Relaxed structures: In(101) on ZrO2(001) (baddeleyite structure)

The metal film is strained to fit the substrate, and the learned potential PET-MAD placed it. DFT then relaxed the substrate's upper half and the film's two nearest planes, with the rest of the film rigid.

The strained film alone (60 In atoms), relaxed in r2SCAN+rVV10:
60
Lattice="-10.2613 5.2324 0 -5.1307 -10.4647 0 0 0 31.9595" pbc="T T F"
In -9.813 1.62 16.907
In -3.959 0.412 16.983
In -5.066 -5.856 17.497
In -12.334 -3.612 17.555
In -6.567 1.613 17.809
In -2.641 -4.114 17.883
In -1.498 -1.223 17.851
In -10.925 -1.083 17.87
In -5.094 -8.966 17.959
In -7.797 -7.508 17.976
In -7.627 -4.22 18.018
In -5.05 -2.275 17.959
In -7.998 -1.109 18.142
In -8.415 4.066 18.056
In -10.349 -5.8 18.234
In -13.625 -1.983 20.065
In -4.254 0.78 20.1
In -9.943 1.951 20.079
In -5.85 -5.307 20.606
In -11.442 -4.157 20.778
In -6.348 -8.492 20.884
In -8.354 -3.245 20.869
In -2.007 -1.198 20.933
In -10.611 -1.031 20.929
In -6.673 2.944 20.871
In -8.835 -6.542 20.962
In -14.315 -5.49 20.972
In -2.774 -4.262 20.954
In -5.193 -2.172 20.981
In -7.487 -0.003 20.955
In -8.38 -8.451 23.645
In -5.301 -7.405 23.645
In -10.774 -6.358 23.645
In -7.696 -5.312 23.645
In -13.168 -4.265 23.645
In -4.617 -4.265 23.645
In -10.09 -3.219 23.645
In -7.011 -2.172 23.645
In -12.484 -1.126 23.645
In -3.933 -1.126 23.645
In -9.406 -0.079 23.645
In -0.855 -0.079 23.645
In -6.327 0.967 23.645
In -11.8 2.014 23.645
In -8.722 3.06 23.645
In -4.853 -9.284 26.345
In -7.247 -7.191 26.345
In -12.72 -6.145 26.345
In -4.169 -6.145 26.345
In -9.642 -5.098 26.345
In -6.563 -4.052 26.345
In -12.036 -3.005 26.345
In -3.485 -3.005 26.345
In -8.958 -1.959 26.345
In -5.879 -0.912 26.345
In -11.352 0.134 26.345
In -2.801 0.134 26.345
In -8.274 1.181 26.345
In -5.195 2.227 26.345
In -10.668 3.274 26.345

The substrate's slab alone (80 O and 40 Zr atoms), relaxed in r2SCAN+rVV10:
120
Lattice="-10.2613 5.2324 0 -5.1307 -10.4647 0 0 0 31.9595" pbc="T T F"
O -13.89 -3.71 5.5
O -8.759 -3.71 5.5
O -3.629 -3.71 5.5
O -8.759 1.522 5.5
O -3.629 1.522 5.5
O -11.561 -6.269 5.853
O -6.431 -6.269 5.853
O -11.561 -1.037 5.853
O -6.431 -1.037 5.853
O -1.3 -1.037 5.853
Zr -15.112 -4.991 6.417
Zr -9.981 -4.991 6.417
Zr -4.851 -4.991 6.417
Zr -9.981 0.241 6.417
Zr -4.851 0.241 6.417
Zr -7.605 -7.679 6.655
Zr -12.736 -2.447 6.655
Zr -7.605 -2.447 6.655
Zr -2.474 -2.447 6.655
Zr -7.605 2.785 6.655
O -6.096 -8.914 7.164
O -11.226 -3.681 7.164
O -6.096 -3.681 7.164
O -11.226 1.551 7.164
O -6.095 1.551 7.164
O -9.188 -6.552 7.59
O -4.058 -6.552 7.59
O -9.188 -1.32 7.59
O -4.058 -1.32 7.59
O -9.188 3.913 7.59
O -13.962 -4.009 8.071
O -8.831 -4.009 8.071
O -3.7 -4.009 8.071
O -8.831 1.223 8.071
O -3.7 1.223 8.071
O -11.979 -6.915 8.598
O -6.849 -6.915 8.598
O -11.979 -1.682 8.598
O -6.849 -1.682 8.598
O -1.718 -1.682 8.598
Zr -5.176 -8.071 9.004
Zr -10.307 -2.839 9.004
Zr -5.176 -2.839 9.004
Zr -10.307 2.394 9.004
Zr -5.176 2.394 9.004
Zr -13.178 -5.469 9.369
Zr -8.047 -5.469 9.369
Zr -2.917 -5.468 9.369
Zr -8.047 -0.236 9.369
Zr -2.917 -0.236 9.369
O -6.389 -9.52 9.763
O -11.52 -4.288 9.763
O -6.389 -4.288 9.763
O -11.52 0.945 9.763
O -6.389 0.945 9.763
O -9.638 -6.583 10.402
O -4.507 -6.583 10.402
O -9.638 -1.351 10.402
O -4.507 -1.351 10.402
O -9.638 3.881 10.402
O -14.315 -3.903 10.714
O -9.185 -3.903 10.714
O -4.054 -3.903 10.714
O -9.185 1.329 10.714
O -4.054 1.329 10.714
O -12.39 -6.191 11.239
O -7.26 -6.191 11.239
O -12.39 -0.959 11.239
O -7.26 -0.959 11.239
O -2.129 -0.959 11.239
Zr -10.753 -4.995 11.675
Zr -5.622 -4.995 11.675
Zr -10.753 0.237 11.675
Zr -5.622 0.237 11.675
Zr -0.491 0.237 11.675
Zr -8.484 -7.616 12.033
Zr -13.614 -2.384 12.033
Zr -8.484 -2.384 12.033
Zr -3.353 -2.384 12.033
Zr -8.484 2.849 12.033
O -6.825 -8.792 12.448
O -11.955 -3.559 12.448
O -6.825 -3.559 12.448
O -11.955 1.673 12.448
O -6.825 1.673 12.448
O -9.956 -6.448 12.957
O -4.825 -6.448 12.957
O -9.956 -1.216 12.957
O -4.825 -1.216 12.957
O -9.956 4.016 12.957
O -4.484 -9.135 13.477
O -9.614 -3.903 13.477
O -4.484 -3.903 13.477
O -9.614 1.33 13.477
O -4.484 1.33 13.477
O -7.555 -6.76 13.861
O -12.686 -1.527 13.861
O -7.555 -1.527 13.861
O -2.425 -1.527 13.861
O -7.555 3.705 13.861
Zr -6.062 -8.011 14.391
Zr -11.193 -2.779 14.391
Zr -6.062 -2.779 14.391
Zr -11.193 2.454 14.391
Zr -6.062 2.454 14.391
Zr -13.939 -5.46 14.624
Zr -8.808 -5.46 14.624
Zr -3.678 -5.46 14.624
Zr -8.808 -0.228 14.624
Zr -3.678 -0.228 14.624
O -12.371 -4.178 15.202
O -7.24 -4.178 15.202
O -2.109 -4.178 15.202
O -7.24 1.054 15.202
O -2.109 1.054 15.202
O -10.035 -6.741 15.535
O -4.904 -6.741 15.535
O -10.035 -1.509 15.535
O -4.904 -1.509 15.535
O -10.035 3.724 15.535

The strained film alone (60 In atoms), relaxed in r2SCAN+rVV10:
60
Lattice="-10.2613 5.2324 0 -5.1307 -10.4647 0 0 0 31.9595" pbc="T T F"
In -6.927 -7.612 17.529
In -12.399 -6.566 17.529
In -3.848 -6.566 17.529
In -9.321 -5.52 17.529
In -14.794 -4.473 17.529
In -6.243 -4.473 17.529
In -11.715 -3.427 17.529
In -3.164 -3.427 17.529
In -8.637 -2.38 17.529
In -5.559 -1.334 17.529
In -11.031 -0.287 17.529
In -2.48 -0.287 17.529
In -7.953 0.759 17.529
In -4.874 1.806 17.529
In -10.347 2.852 17.529
In -6.449 -9.467 20.345
In -8.843 -7.374 20.345
In -5.764 -6.328 20.345
In -11.237 -5.281 20.345
In -2.686 -5.281 20.345
In -8.159 -4.235 20.345
In -13.631 -3.189 20.345
In -5.08 -3.189 20.345
In -10.553 -2.142 20.345
In -2.002 -2.142 20.345
In -7.475 -1.096 20.345
In -4.396 -0.049 20.345
In -9.869 0.997 20.345
In -6.791 2.044 20.345
In -9.185 4.137 20.345
In -5.321 -8.2 23.103
In -10.794 -7.153 23.103
In -7.715 -6.107 23.103
In -13.188 -5.06 23.103
In -4.637 -5.06 23.103
In -10.109 -4.014 23.103
In -7.031 -2.967 23.103
In -12.504 -1.921 23.103
In -3.953 -1.921 23.103
In -9.425 -0.875 23.103
In -0.874 -0.874 23.103
In -6.347 0.172 23.103
In -11.82 1.218 23.103
In -3.269 1.218 23.103
In -8.741 2.265 23.103
In -7.267 -7.986 25.803
In -4.188 -6.94 25.803
In -9.661 -5.894 25.803
In -15.134 -4.847 25.803
In -6.583 -4.847 25.803
In -12.056 -3.801 25.803
In -3.504 -3.801 25.803
In -8.977 -2.754 25.803
In -5.899 -1.708 25.803
In -11.371 -0.661 25.803
In -2.82 -0.661 25.803
In -8.293 0.385 25.803
In -5.215 1.432 25.803
In -10.687 2.478 25.803
In -7.609 3.525 25.803
